Relaxed structures: Cmcm Al2TiO5(010) on Pnma SrGd2O4(001)

1 cell of Al2TiO5(010) on 1 of SrGd2O4(001), with [100] along [010]; the film is strained by +4.3% and −3.9% in the plane and +0.6% along its normal. The learned potential PET-MAD placed the film on the substrate, for up to three pairs of terminations. DFT then relaxed up to 6 Å on each side of the interface, with the rest of the substrate held and the rest of the film rigid, and the same atoms of each slab alone.

The interface (16 Al, 16 Gd, 72 O, 8 Sr and 8 Ti atoms), relaxed in r2SCAN+rVV10:
120
Lattice="3.4505 0 0 0 10.0542 0 0 0 56" pbc="T T F"
O 0.864 5.298 7.09
O 2.588 2.175 7.719
Sr 0.863 7.497 7.849
Gd 2.589 4.376 8.015
Gd 0.863 0.983 8.215
O 2.588 9.358 8.311
O 2.588 6.479 9.333
O 0.862 3.813 9.7
O 0.863 0.709 10.351
Gd 2.588 9.222 10.736
Gd 0.862 5.779 10.781
Sr 2.587 2.591 11.116
O 0.863 7.955 11.544
O 2.588 5.135 11.982
O 2.588 0.107 12.779
O 0.863 2.873 13.224
Sr 2.588 7.541 13.585
Gd 0.863 0.748 14.027
Gd 2.588 4.195 14.049
O 0.863 5.755 14.424
O 0.863 8.743 15.159
O 2.588 1.311 15.591
O 2.588 4.299 16.326
Gd 0.863 5.859 16.701
Gd 2.588 9.307 16.723
Sr 0.863 2.513 17.166
O 2.588 7.181 17.526
O 0.863 9.947 17.972
O 0.863 4.92 18.769
O 2.588 2.154 19.215
Sr 0.863 7.54 19.575
Gd 0.863 0.832 20.039
Gd 2.588 4.28 20.017
O 2.588 9.326 20.415
O 2.588 6.338 21.149
O 0.863 3.716 21.582
O 0.863 0.728 22.316
Gd 0.863 5.775 22.713
Gd 2.588 9.222 22.692
Sr 2.588 2.514 23.156
O 0.863 7.9 23.516
O 2.588 5.135 23.962
O 2.588 0.099 24.73
O 0.862 2.893 25.234
Sr 2.588 7.567 25.654
Gd 0.862 0.72 25.957
Gd 2.588 4.239 26.013
O 0.862 5.791 26.419
O 0.862 8.854 27.195
O 2.588 1.272 27.508
O 2.588 4.255 28.309
Gd 0.863 5.88 28.715
Sr 0.862 2.498 28.795
Gd 2.587 9.329 28.779
O 2.588 7.181 29.104
O 0.862 0.114 30.069
O 0.861 5.311 31.037
O 0.86 2.566 31.099
Al 0.861 0.845 31.726
Al 0.86 6.812 32.081
O 2.586 7.113 32.243
Ti 0.86 3.913 32.261
O 2.586 0.597 32.353
O 0.861 8.72 32.882
O 2.586 4.016 33.072
O 0.861 2.037 33.55
O 0.86 5.764 33.597
Ti 2.586 8.801 33.641
Al 2.586 1.744 34.009
Al 2.586 5.715 34.075
O 2.586 0.096 34.906
O 2.586 7.445 34.898
O 2.586 2.425 35.733
O 2.586 5.114 35.754
Al 2.585 0.733 36.622
Al 2.586 6.786 36.624
Ti 2.586 3.759 37.007
O 0.86 0.556 37.11
O 0.861 6.96 37.114
O 2.586 8.784 37.558
O 0.861 3.758 37.787
O 2.586 1.935 38.233
O 2.586 5.581 38.235
Ti 0.86 8.785 38.338
Al 0.86 1.759 38.722
Al 0.86 5.759 38.722
O 0.86 0.07 39.615
O 0.86 7.449 39.618
O 0.861 2.42 40.419
O 0.86 5.097 40.419
Al 0.86 0.733 41.313
Al 0.861 6.786 41.315
Ti 0.861 3.759 41.697
O 2.585 0.556 41.801
O 2.586 6.96 41.804
O 0.86 8.784 42.248
O 2.586 3.758 42.477
O 0.861 1.935 42.924
O 0.86 5.581 42.926
Ti 2.586 8.785 43.029
Al 2.586 1.759 43.413
Al 2.586 5.759 43.413
O 2.584 0.06 44.277
O 2.584 7.457 44.278
O 2.585 2.364 45.157
O 2.585 5.155 45.154
Al 2.584 0.591 45.984
Al 2.584 6.915 45.981
Ti 2.586 3.759 46.371
O 0.859 6.891 46.45
O 0.859 0.649 46.457
O 2.585 8.803 46.977
O 0.86 3.772 47.117
O 2.585 5.484 47.835
O 2.584 2.069 47.854
Al 0.859 1.634 48.009
Al 0.86 5.904 48.001
Ti 0.859 8.799 47.976
O 0.857 0.172 49.01
O 0.859 7.365 49.003

The strained slab of Cmcm Al2TiO5(010) alone (16 Al, 40 O and 8 Ti atoms), relaxed in r2SCAN+rVV10:
64
Lattice="3.4505 0 0 0 10.0542 0 0 0 32" pbc="T T F"
O 0.86 2.391 7.019
O 0.86 5.262 6.989
Al 0.86 0.953 8.03
Ti 0.86 3.846 8.03
Al 0.86 6.721 8.001
O 2.585 7.158 8.14
O 2.586 0.531 8.262
O 0.861 8.8 8.902
O 2.586 3.871 9.016
O 0.861 5.725 9.546
O 0.86 1.901 9.596
Ti 2.586 8.751 9.646
Al 2.586 5.585 10.031
Al 2.585 1.792 10.056
O 2.586 0.089 10.889
O 2.586 7.378 10.872
O 2.586 2.402 11.743
O 2.587 5.064 11.74
Al 2.586 0.702 12.616
Al 2.587 6.756 12.618
Ti 2.587 3.729 13.001
O 0.861 0.525 13.104
O 0.862 6.93 13.107
O 2.587 8.754 13.551
O 0.862 3.728 13.78
O 2.587 1.905 14.227
O 2.587 5.551 14.229
Ti 0.861 8.755 14.332
Al 0.861 1.729 14.716
Al 0.861 5.729 14.716
O 0.861 0.04 15.609
O 0.861 7.419 15.612
O 0.862 2.39 16.413
O 0.861 5.067 16.413
Al 0.861 0.702 17.306
Al 0.862 6.756 17.308
Ti 0.862 3.729 17.691
O 2.586 0.525 17.794
O 2.587 6.93 17.798
O 0.861 8.754 18.242
O 2.587 3.728 18.471
O 0.862 1.905 18.917
O 0.861 5.551 18.92
Ti 2.587 8.755 19.023
Al 2.587 1.729 19.406
Al 2.587 5.729 19.407
O 2.585 0.03 20.271
O 2.585 7.427 20.272
O 2.586 5.125 21.148
O 2.586 2.333 21.151
Al 2.584 0.561 21.977
Al 2.585 6.885 21.975
Ti 2.587 3.729 22.364
O 0.86 6.861 22.444
O 0.86 0.619 22.451
O 2.586 8.773 22.971
O 0.861 3.742 23.11
O 2.585 2.039 23.848
O 2.586 5.454 23.829
Al 0.86 1.604 24.003
Al 0.861 5.874 23.995
Ti 0.86 8.768 23.969
O 0.858 0.142 25.004
O 0.86 7.335 24.997
